Relaxed structures from a DFT study of Cd on W's site in free-standing monolayer 2H-WSe2

They can include metastable forms and reference structures, such as a clean host or a free molecule. Learned potentials proposed many of the starting structures, and made any amorphous part.

A slab (CdSe72W35, charge -2), relaxed in HSE06:
108
Lattice="19.7233 0 0 -9.8616 17.0809 0 0 0 19" pbc="T T F"
Se 6.577 1.899 7.839
Se 9.862 1.898 7.84
Se 13.148 1.898 7.84
Se 0 2.12 7.802
Se 4.933 4.747 7.839
Se 8.219 4.745 7.841
Se 11.506 4.744 7.841
Se 14.791 4.745 7.84
Se -1.662 4.828 7.825
Se 1.662 4.827 7.826
Se -3.291 7.613 7.834
Se 0 7.625 7.834
Se 3.29 7.613 7.833
Se 6.575 7.591 7.84
Se 9.862 7.59 7.841
Se 13.148 7.59 7.84
Se -4.915 10.425 7.833
Se -1.638 10.442 7.833
Se 1.637 10.442 7.834
Se 4.914 10.425 7.833
Se 8.217 10.435 7.84
Se 11.506 10.435 7.84
Se -6.515 13.229 7.827
Se 6.513 13.228 7.826
Se -3.26 13.269 7.835
Se 0 13.278 7.834
Se 3.259 13.268 7.835
Se -8.024 16.019 7.795
Se 8.026 16.02 7.802
Se -4.852 16.107 7.824
Se -1.624 16.124 7.834
Se 1.624 16.124 7.834
Se 4.85 16.106 7.826
Se 3.268 1.886 7.868
Se 16.459 1.884 7.872
Se 9.861 13.306 7.868
W 4.933 2.849 9.5
W 8.22 2.846 9.5
W 11.504 2.846 9.501
W 14.791 2.847 9.501
W -1.653 2.974 9.501
W 1.658 2.971 9.5
W -3.299 5.734 9.501
W 0 5.748 9.5
W 3.3 5.735 9.5
W 6.575 5.695 9.5
W 9.862 5.693 9.501
W 13.149 5.695 9.501
W -4.928 8.542 9.501
W 4.928 8.542 9.5
W 8.217 8.538 9.5
W 11.507 8.538 9.501
W -1.645 8.558 9.501
W 1.644 8.558 9.5
W -6.546 11.357 9.501
W -3.273 11.378 9.501
W -0.001 11.388 9.501
W 3.272 11.377 9.501
W 6.545 11.356 9.501
W 9.861 11.383 9.501
W -8.121 14.16 9.5
W -4.886 14.209 9.5
W -1.628 14.226 9.501
W 1.628 14.226 9.501
W 4.884 14.207 9.501
W 8.119 14.158 9.501
W -6.461 17.031 9.5
W 6.462 17.025 9.502
Cd -9.854 17.077 9.502
W -3.247 17.071 9.5
W 0 17.078 9.501
W 3.247 17.071 9.502
Se 3.268 1.886 11.131
Se 16.459 1.884 11.131
Se 9.862 13.305 11.133
Se 6.576 1.899 11.161
Se 9.862 1.898 11.161
Se 13.147 1.899 11.162
Se 0.001 2.122 11.201
Se 4.933 4.747 11.161
Se 8.219 4.744 11.16
Se 11.505 4.744 11.16
Se 14.791 4.746 11.162
Se -1.662 4.829 11.177
Se 1.663 4.827 11.175
Se -3.291 7.613 11.167
Se 0 7.625 11.167
Se 3.29 7.613 11.167
Se 6.575 7.591 11.161
Se 9.862 7.59 11.16
Se 13.148 7.591 11.161
Se -4.915 10.425 11.168
Se -1.638 10.442 11.168
Se 1.637 10.442 11.168
Se 4.914 10.424 11.168
Se 8.217 10.435 11.162
Se 11.506 10.435 11.161
Se -6.515 13.23 11.174
Se 6.513 13.227 11.176
Se -3.26 13.269 11.166
Se -0.001 13.278 11.168
Se 3.258 13.268 11.167
Se -8.023 16.019 11.205
Se 8.027 16.019 11.201
Se -4.852 16.108 11.175
Se -1.625 16.124 11.167
Se 1.623 16.124 11.168
Se 4.85 16.106 11.177

A slab (CdSe72W35, charge -2), relaxed in HSE06:
108
Lattice="19.7233 0 0 -9.8616 17.0809 0 0 0 19" pbc="T T F"
Se 6.573 1.896 7.841
Se 9.862 1.897 7.84
Se 13.151 1.896 7.841
Se 0 2.12 7.796
Se 4.928 4.744 7.841
Se 8.217 4.741 7.843
Se 11.507 4.741 7.843
Se 14.796 4.743 7.841
Se -1.658 4.84 7.815
Se 1.658 4.839 7.816
Se -3.292 7.618 7.835
Se 0 7.632 7.836
Se 3.292 7.618 7.835
Se 6.574 7.587 7.841
Se 9.862 7.586 7.841
Se 13.15 7.587 7.841
Se -4.918 10.429 7.833
Se -1.639 10.446 7.835
Se 1.639 10.446 7.835
Se 4.918 10.429 7.833
Se 8.214 10.427 7.842
Se 11.51 10.427 7.842
Se -6.532 13.24 7.832
Se 6.532 13.24 7.832
Se -3.265 13.269 7.837
Se 0 13.28 7.834
Se 3.265 13.269 7.837
Se 9.862 13.271 7.848
Se -8.047 16.032 7.795
Se 8.049 16.033 7.798
Se -4.853 16.102 7.818
Se -1.625 16.123 7.836
Se 1.625 16.123 7.836
Se 4.852 16.102 7.818
Se 3.256 1.875 7.88
Se 16.468 1.874 7.881
W 4.93 2.846 9.501
W 8.219 2.842 9.501
W 11.505 2.842 9.501
W 14.793 2.846 9.501
W -1.654 3.004 9.5
W 1.653 3.002 9.5
W -3.296 5.736 9.501
W 3.296 5.736 9.501
W 6.571 5.691 9.501
W 9.862 5.69 9.501
W 13.153 5.691 9.501
W 0 5.752 9.501
W -4.93 8.546 9.501
W 4.93 8.545 9.501
W 8.217 8.53 9.501
W 11.507 8.53 9.501
W -1.646 8.563 9.501
W 1.646 8.563 9.501
W -6.546 11.361 9.501
W -3.277 11.378 9.501
W 0 11.391 9.501
W 3.277 11.377 9.501
W 6.546 11.36 9.501
W 9.862 11.372 9.501
W 8.168 14.138 9.5
W 11.556 14.138 9.5
W -4.891 14.216 9.501
W -1.63 14.225 9.501
W 1.63 14.225 9.501
W 4.891 14.216 9.501
W -6.461 17.001 9.5
W 6.461 17 9.5
Cd -9.857 17.077 9.501
W -3.253 17.069 9.501
W 0 17.079 9.501
W 3.252 17.069 9.501
Se 3.255 1.875 11.121
Se 16.469 1.874 11.12
Se 6.573 1.896 11.161
Se 9.862 1.897 11.163
Se 13.151 1.896 11.161
Se 0 2.121 11.205
Se 4.927 4.744 11.161
Se 8.217 4.741 11.16
Se 11.507 4.741 11.16
Se 14.797 4.743 11.161
Se -1.658 4.84 11.186
Se 1.658 4.839 11.185
Se -3.292 7.617 11.167
Se 0 7.631 11.166
Se 3.292 7.617 11.167
Se 6.574 7.587 11.162
Se 9.862 7.586 11.162
Se 13.15 7.587 11.161
Se -4.918 10.429 11.169
Se -1.639 10.446 11.168
Se 1.639 10.446 11.168
Se 4.918 10.429 11.169
Se 8.214 10.427 11.16
Se 11.51 10.427 11.16
Se -6.532 13.241 11.17
Se 6.533 13.24 11.169
Se -3.265 13.27 11.165
Se 0 13.28 11.169
Se 3.266 13.269 11.165
Se 9.862 13.271 11.152
Se -8.047 16.032 11.205
Se 8.05 16.033 11.203
Se -4.853 16.102 11.183
Se -1.626 16.124 11.166
Se 1.625 16.124 11.166
Se 4.853 16.102 11.183

A slab (CdSe72W35, charge +2), relaxed in rev-vdW-DF2:
108
Lattice="19.8263 0 0 -9.9132 17.1701 0 0 0 19" pbc="T T F"
Se 3.283 1.895 7.84
Se 6.613 1.915 7.815
Se 9.913 1.915 7.81
Se 13.212 1.915 7.815
Se 16.544 1.896 7.839
Se 0 2.124 7.779
Se 4.964 4.771 7.815
Se 8.263 4.771 7.819
Se 11.563 4.771 7.819
Se 14.862 4.771 7.815
Se -1.675 4.855 7.801
Se 1.675 4.856 7.801
Se 3.313 7.65 7.815
Se 6.615 7.628 7.81
Se 9.913 7.629 7.819
Se 13.211 7.628 7.81
Se -3.313 7.65 7.815
Se 0 7.661 7.815
Se -4.945 10.476 7.815
Se -1.648 10.496 7.811
Se 1.648 10.496 7.811
Se 4.945 10.476 7.815
Se 8.264 10.486 7.815
Se 11.562 10.486 7.815
Se -6.546 13.292 7.801
Se -3.279 13.34 7.815
Se 0 13.35 7.811
Se 3.279 13.34 7.815
Se 6.546 13.293 7.801
Se 9.913 13.38 7.839
Se -8.074 16.108 7.78
Se 8.073 16.109 7.779
Se -4.871 16.194 7.801
Se -1.632 16.215 7.815
Se 1.632 16.215 7.815
Se 4.87 16.193 7.8
Cd 0.001 0.002 9.498
W 6.641 0.005 9.501
W 9.913 0.014 9.501
W 13.186 0.005 9.501
W 4.959 2.864 9.501
W 8.266 2.86 9.501
W 11.56 2.86 9.501
W 14.867 2.864 9.501
W -1.666 2.991 9.501
W 1.666 2.99 9.501
W 3.324 5.749 9.501
W 6.609 5.729 9.501
W 9.913 5.724 9.501
W 13.217 5.729 9.501
W 16.502 5.749 9.501
W 0 5.762 9.501
W -1.656 8.6 9.501
W 1.655 8.6 9.501
W 4.968 8.579 9.501
W 8.257 8.582 9.501
W 11.57 8.582 9.501
W 14.857 8.579 9.501
W -3.293 11.437 9.501
W 0 11.447 9.501
W 3.293 11.437 9.501
W 6.597 11.417 9.501
W 9.913 11.444 9.501
W 13.23 11.417 9.501
W -8.156 14.232 9.5
W 8.156 14.233 9.501
W -4.924 14.29 9.501
W -1.638 14.304 9.501
W 1.637 14.304 9.501
W 4.924 14.29 9.501
W -6.49 17.118 9.502
W 6.49 17.118 9.499
Se 3.283 1.896 11.162
Se 6.614 1.914 11.187
Se 9.913 1.915 11.193
Se 13.213 1.915 11.187
Se 16.544 1.895 11.161
Se -0.001 2.123 11.221
Se 4.964 4.771 11.187
Se 8.263 4.771 11.184
Se 11.563 4.771 11.183
Se 14.862 4.771 11.187
Se -1.675 4.855 11.201
Se 1.675 4.855 11.201
Se -3.313 7.65 11.187
Se 6.615 7.628 11.192
Se 9.913 7.629 11.184
Se 13.211 7.628 11.193
Se 0 7.66 11.187
Se 3.313 7.65 11.188
Se -4.945 10.476 11.188
Se -1.648 10.496 11.191
Se 1.648 10.496 11.191
Se 4.945 10.476 11.187
Se 8.264 10.486 11.187
Se 11.562 10.486 11.187
Se -6.547 13.293 11.201
Se -3.279 13.34 11.187
Se 0 13.35 11.191
Se 3.279 13.341 11.187
Se 6.546 13.293 11.201
Se 9.913 13.38 11.162
Se -8.074 16.109 11.221
Se 8.076 16.11 11.22
Se -4.871 16.193 11.202
Se -1.632 16.215 11.187
Se 1.632 16.215 11.187
Se 4.872 16.194 11.201

A slab (CdSe72W35, charge +1, net moment 1 μB), relaxed in rev-vdW-DF2:
108
Lattice="19.8263 0 0 -9.9132 17.1701 0 0 0 19" pbc="T T F"
Se 3.268 1.893 7.849
Se 6.609 1.91 7.816
Se 9.913 1.911 7.814
Se 13.217 1.91 7.815
Se 16.558 1.894 7.848
Se 0 2.172 7.755
Se 4.961 4.766 7.817
Se 8.262 4.767 7.819
Se 11.564 4.767 7.819
Se 14.865 4.766 7.817
Se -1.675 4.867 7.802
Se 1.675 4.868 7.802
Se 6.613 7.625 7.813
Se 9.913 7.623 7.818
Se 13.213 7.625 7.813
Se -3.314 7.654 7.814
Se 0 7.669 7.814
Se 3.314 7.655 7.814
Se -4.946 10.479 7.813
Se -1.649 10.5 7.812
Se 1.649 10.5 7.812
Se 4.946 10.479 7.813
Se 8.26 10.477 7.815
Se 11.566 10.477 7.815
Se -6.559 13.299 7.808
Se -3.283 13.341 7.815
Se 3.283 13.341 7.815
Se 6.56 13.299 7.808
Se 9.913 13.344 7.829
Se 0 13.351 7.812
Se -8.101 16.114 7.785
Se 8.102 16.115 7.786
Se -4.88 16.193 7.802
Se -1.634 16.213 7.815
Se 1.635 16.213 7.815
Se 4.88 16.193 7.802
W 6.638 0.001 9.5
W 9.913 0.007 9.501
W 13.189 0.001 9.501
Cd 0.002 0.072 9.497
W 4.955 2.858 9.501
W 8.262 2.857 9.501
W 11.564 2.857 9.501
W 14.87 2.858 9.5
W -1.657 3.004 9.501
W 1.655 3.004 9.501
W 6.608 5.723 9.5
W 9.913 5.719 9.501
W 13.219 5.724 9.501
W -3.325 5.757 9.501
W 0 5.775 9.5
W 3.325 5.757 9.501
W -1.657 8.604 9.5
W 1.657 8.604 9.5
W 4.966 8.583 9.5
W 8.259 8.575 9.5
W 11.568 8.575 9.5
W 14.86 8.582 9.5
W -3.297 11.438 9.5
W 0 11.449 9.5
W 3.297 11.439 9.501
W 6.593 11.414 9.5
W 9.913 11.427 9.5
W 13.233 11.414 9.5
W -8.195 14.22 9.5
W 8.195 14.222 9.5
W -4.924 14.291 9.5
W -1.64 14.303 9.5
W 1.641 14.303 9.501
W 4.925 14.291 9.5
W -6.512 17.097 9.501
W 6.513 17.098 9.5
Se 3.268 1.893 11.152
Se 6.609 1.91 11.185
Se 9.913 1.911 11.187
Se 13.217 1.91 11.185
Se 16.558 1.893 11.152
Se 0 2.171 11.245
Se 4.961 4.766 11.184
Se 8.262 4.767 11.182
Se 11.564 4.767 11.182
Se 14.865 4.766 11.184
Se -1.675 4.867 11.199
Se 1.675 4.868 11.199
Se 6.613 7.625 11.188
Se 9.913 7.623 11.183
Se 13.213 7.625 11.188
Se -3.314 7.655 11.187
Se 0 7.669 11.187
Se 3.314 7.655 11.187
Se -4.946 10.479 11.188
Se -1.649 10.5 11.189
Se 1.649 10.5 11.189
Se 4.946 10.479 11.188
Se 8.26 10.477 11.185
Se 11.566 10.477 11.185
Se -6.56 13.299 11.193
Se -3.283 13.341 11.186
Se 3.284 13.341 11.186
Se 6.56 13.299 11.193
Se 9.913 13.344 11.171
Se 0 13.351 11.189
Se -8.102 16.115 11.213
Se 8.105 16.117 11.212
Se -4.879 16.193 11.199
Se -1.634 16.213 11.186
Se 1.635 16.213 11.186
Se 4.881 16.193 11.198

A slab (CdSe72W35, net moment 2 μB), relaxed in rev-vdW-DF2:
108
Lattice="19.8263 0 0 -9.9132 17.1701 0 0 0 19" pbc="T T F"
Se 3.284 1.895 7.847
Se 6.611 1.911 7.818
Se 9.912 1.911 7.816
Se 13.212 1.912 7.816
Se 16.54 1.896 7.845
Se -0.001 2.12 7.777
Se 1.673 4.85 7.806
Se 4.96 4.77 7.818
Se 8.261 4.769 7.82
Se 11.563 4.77 7.819
Se 14.864 4.771 7.816
Se -1.673 4.851 7.805
Se 3.31 7.65 7.814
Se 6.611 7.628 7.816
Se 9.913 7.628 7.819
Se 13.214 7.629 7.816
Se -3.31 7.651 7.814
Se 0 7.661 7.815
Se -4.943 10.478 7.814
Se -1.647 10.496 7.813
Se 1.647 10.495 7.813
Se 4.943 10.477 7.814
Se 8.262 10.486 7.817
Se 11.564 10.487 7.817
Se -6.548 13.295 7.805
Se -3.278 13.339 7.815
Se 0 13.348 7.813
Se 3.278 13.339 7.814
Se 6.548 13.295 7.804
Se 9.913 13.375 7.846
Se -8.076 16.107 7.775
Se 8.075 16.109 7.774
Se -4.876 16.193 7.806
Se -1.633 16.211 7.814
Se 1.631 16.212 7.813
Se 4.875 16.193 7.804
W 9.912 0.004 9.5
W 13.18 -0.002 9.499
W 4.959 2.864 9.502
W 8.262 2.861 9.501
W 11.561 2.861 9.5
W 14.864 2.865 9.499
W -1.662 2.983 9.5
W 1.659 2.981 9.501
W 6.609 5.724 9.501
W 9.912 5.722 9.5
W 13.216 5.725 9.5
W -3.322 5.756 9.5
W 0 5.767 9.501
W 3.321 5.756 9.501
W -1.655 8.599 9.5
W 1.655 8.599 9.501
W 4.959 8.582 9.501
W 8.259 8.581 9.5
W 11.566 8.582 9.5
W 14.866 8.583 9.5
W -6.589 11.415 9.501
W -3.293 11.437 9.501
W 0 11.447 9.5
W 3.293 11.437 9.5
W 6.589 11.414 9.5
W 9.912 11.44 9.5
W -8.161 14.239 9.501
W 8.16 14.24 9.5
W -4.918 14.286 9.501
W -1.638 14.303 9.5
W 1.638 14.303 9.5
W 4.918 14.286 9.499
W -6.5 17.116 9.502
W 6.499 17.116 9.5
W -3.268 17.168 9.501
Cd 9.913 17.166 9.498
Se 3.284 1.895 11.156
Se 6.611 1.911 11.184
Se 9.912 1.911 11.185
Se 13.213 1.911 11.183
Se 16.54 1.895 11.154
Se -0.002 2.118 11.224
Se 1.672 4.85 11.196
Se 4.961 4.77 11.185
Se 8.262 4.769 11.182
Se 11.563 4.77 11.181
Se 14.864 4.77 11.183
Se -1.674 4.851 11.196
Se 6.611 7.628 11.185
Se 9.913 7.628 11.181
Se 13.214 7.628 11.185
Se -3.311 7.65 11.187
Se 0 7.661 11.186
Se 3.31 7.65 11.188
Se -4.943 10.477 11.187
Se -1.647 10.496 11.188
Se 1.647 10.496 11.188
Se 4.943 10.477 11.187
Se 8.262 10.486 11.184
Se 11.564 10.487 11.184
Se -6.549 13.295 11.196
Se -3.278 13.339 11.186
Se 0.001 13.349 11.187
Se 3.278 13.339 11.185
Se 6.548 13.295 11.195
Se 9.912 13.375 11.155
Se -8.077 16.107 11.226
Se 8.075 16.109 11.225
Se -4.876 16.193 11.197
Se -1.632 16.211 11.187
Se 1.632 16.212 11.186
Se 4.875 16.193 11.195

A slab (CdSe72W35, charge -1, net moment 3 μB), relaxed in rev-vdW-DF2:
108
Lattice="19.8263 0 0 -9.9132 17.1701 0 0 0 19" pbc="T T F"
Se 3.285 1.896 7.847
Se 6.611 1.908 7.818
Se 9.913 1.91 7.815
Se 13.216 1.908 7.817
Se 16.542 1.896 7.848
Se -0.001 2.1 7.773
Se -1.667 4.844 7.798
Se 1.667 4.843 7.8
Se 4.958 4.771 7.817
Se 8.261 4.77 7.818
Se 11.566 4.77 7.818
Se 14.869 4.771 7.817
Se -3.308 7.65 7.811
Se 3.308 7.649 7.812
Se 6.61 7.63 7.816
Se 9.913 7.631 7.818
Se 13.216 7.631 7.815
Se 0 7.659 7.814
Se -4.943 10.481 7.811
Se -1.647 10.496 7.81
Se 1.647 10.496 7.811
Se 4.943 10.48 7.813
Se 8.26 10.491 7.818
Se 11.566 10.492 7.818
Se -6.552 13.304 7.8
Se -3.281 13.341 7.815
Se 0 13.348 7.81
Se 3.281 13.341 7.815
Se 6.552 13.304 7.801
Se 9.912 13.377 7.847
Se -8.091 16.118 7.773
Se 8.091 16.12 7.772
Se -4.884 16.192 7.799
Se -1.634 16.21 7.812
Se 1.634 16.21 7.812
Se 4.883 16.192 7.799
W 9.913 0.001 9.497
W 4.96 2.864 9.499
W 8.264 2.86 9.498
W 11.563 2.86 9.497
W 14.866 2.864 9.498
W -1.667 2.988 9.5
W 1.667 2.984 9.5
W 6.609 5.726 9.498
W 9.913 5.723 9.497
W 13.218 5.726 9.497
W -3.313 5.757 9.497
W 0 5.763 9.498
W 3.314 5.756 9.498
W -4.957 8.585 9.497
W -1.654 8.601 9.497
W 1.655 8.6 9.497
W 4.957 8.585 9.498
W 8.259 8.584 9.498
W 11.568 8.584 9.498
W -6.584 11.423 9.498
W -3.292 11.437 9.497
W 0 11.447 9.497
W 3.292 11.437 9.498
W 6.585 11.422 9.499
W 9.913 11.443 9.499
W -8.161 14.232 9.5
W 8.161 14.235 9.501
W -4.922 14.289 9.498
W -1.637 14.303 9.497
W 1.638 14.302 9.498
W 4.922 14.289 9.499
W -6.492 17.121 9.5
W 6.492 17.12 9.499
Cd -9.911 17.167 9.499
W -3.271 17.161 9.498
W 3.271 17.161 9.498
Se 3.286 1.897 11.152
Se 6.611 1.908 11.179
Se 9.914 1.91 11.18
Se 13.215 1.908 11.179
Se 16.541 1.896 11.151
Se -0.002 2.103 11.228
Se -1.668 4.846 11.199
Se 1.667 4.845 11.198
Se 4.958 4.772 11.179
Se 8.262 4.77 11.177
Se 11.566 4.77 11.176
Se 14.869 4.771 11.178
Se 3.308 7.65 11.184
Se 6.61 7.63 11.18
Se 9.914 7.631 11.177
Se 13.216 7.63 11.18
Se -3.308 7.65 11.183
Se 0 7.659 11.181
Se -4.941 10.48 11.184
Se -1.646 10.496 11.184
Se 1.646 10.496 11.184
Se 4.942 10.48 11.184
Se 8.26 10.49 11.18
Se 11.567 10.491 11.179
Se -6.55 13.304 11.199
Se -3.279 13.34 11.181
Se 0 13.348 11.184
Se 3.279 13.34 11.181
Se 6.551 13.303 11.199
Se 9.912 13.376 11.153
Se -8.09 16.118 11.228
Se 8.092 16.121 11.228
Se -4.882 16.191 11.199
Se -1.634 16.21 11.183
Se 1.634 16.21 11.183
Se 4.882 16.192 11.199

A slab (CdSe72W35, charge -2, net moment 2 μB), relaxed in rev-vdW-DF2:
108
Lattice="19.8263 0 0 -9.9132 17.1701 0 0 0 19" pbc="T T F"
Se 6.604 1.904 7.82
Se 9.913 1.906 7.817
Se 13.221 1.904 7.818
Se 0 2.14 7.759
Se 4.952 4.766 7.819
Se 8.258 4.765 7.821
Se 11.567 4.765 7.82
Se 14.874 4.767 7.818
Se -1.665 4.859 7.793
Se 1.665 4.859 7.794
Se 6.608 7.627 7.818
Se 9.913 7.626 7.819
Se 13.219 7.627 7.817
Se -3.309 7.655 7.813
Se 0 7.669 7.814
Se 3.309 7.655 7.813
Se -4.945 10.485 7.811
Se -1.648 10.5 7.811
Se 1.648 10.5 7.811
Se 4.945 10.485 7.81
Se 8.258 10.483 7.819
Se 11.569 10.483 7.819
Se -6.568 13.313 7.807
Se -3.285 13.34 7.815
Se 0 13.349 7.81
Se 3.285 13.34 7.815
Se 6.569 13.314 7.806
Se 9.914 13.344 7.826
Se -8.109 16.126 7.782
Se 8.111 16.128 7.783
Se -4.884 16.188 7.794
Se -1.636 16.207 7.814
Se 1.635 16.207 7.813
Se 4.884 16.188 7.792
Se 3.268 1.887 7.859
Se 16.558 1.888 7.857
Cd 0.004 0.048 9.502
W 4.953 2.859 9.499
W 8.26 2.855 9.498
W 11.565 2.855 9.498
W 14.873 2.859 9.497
W -1.662 3.013 9.499
W 1.661 3.013 9.5
W 6.604 5.721 9.499
W 9.913 5.719 9.498
W 13.222 5.721 9.498
W -3.311 5.762 9.498
W 0 5.777 9.498
W 3.311 5.762 9.499
W -4.957 8.59 9.498
W -1.655 8.607 9.498
W 1.655 8.607 9.498
W 4.957 8.59 9.498
W 8.258 8.577 9.498
W 11.568 8.576 9.498
W -6.582 11.424 9.498
W -3.294 11.438 9.498
W 0 11.45 9.498
W 3.295 11.438 9.498
W 6.583 11.424 9.498
W 9.913 11.434 9.498
W 8.211 14.217 9.498
W 11.616 14.215 9.499
W -4.922 14.293 9.499
W -1.639 14.299 9.498
W 1.639 14.3 9.497
W 4.923 14.294 9.497
W -6.498 17.092 9.5
W 6.498 17.093 9.498
W -3.274 17.155 9.499
W 0 17.166 9.498
W 3.274 17.155 9.497
Se 3.268 1.887 11.14
Se 16.557 1.887 11.139
Se 6.605 1.904 11.178
Se 9.913 1.905 11.179
Se 13.221 1.904 11.177
Se -0.001 2.142 11.241
Se 4.952 4.767 11.179
Se 8.259 4.765 11.176
Se 11.568 4.765 11.175
Se 14.874 4.766 11.177
Se -1.666 4.86 11.203
Se 1.665 4.86 11.204
Se 6.608 7.627 11.179
Se 9.913 7.626 11.177
Se 13.219 7.627 11.178
Se -3.309 7.655 11.183
Se 0 7.67 11.182
Se 3.309 7.655 11.183
Se -4.945 10.485 11.185
Se -1.647 10.5 11.184
Se 1.648 10.501 11.184
Se 4.945 10.485 11.185
Se 8.257 10.483 11.177
Se 11.569 10.483 11.177
Se -6.568 13.313 11.19
Se -3.284 13.34 11.181
Se 0.001 13.349 11.185
Se 3.285 13.34 11.18
Se 6.569 13.314 11.189
Se 9.913 13.344 11.17
Se -8.107 16.125 11.218
Se 8.109 16.128 11.215
Se -4.883 16.187 11.205
Se -1.635 16.207 11.183
Se 1.636 16.207 11.182
Se 4.884 16.188 11.202
